Relaxed crystal structures

Cu2CdGeS4 (Pmn21), relaxed in HSEsol:
{"group": "Pmn2_1", "cell": {"a": 7.644, "b": 6.502, "c": 6.249}, "sites": [["Cu", "4b", 0.2487, 0.1736, 0], ["Cd", "2a", 0, 0.3433, 0.4968], ["Ge", "2a", 0, 0.6778, 0.9955], ["S", "2a", 0, 0.3487, 0.8999], ["S", "2a", 0, 0.7025, 0.3506], ["S", "4b", 0.2306, 0.8434, 0.8653]]}
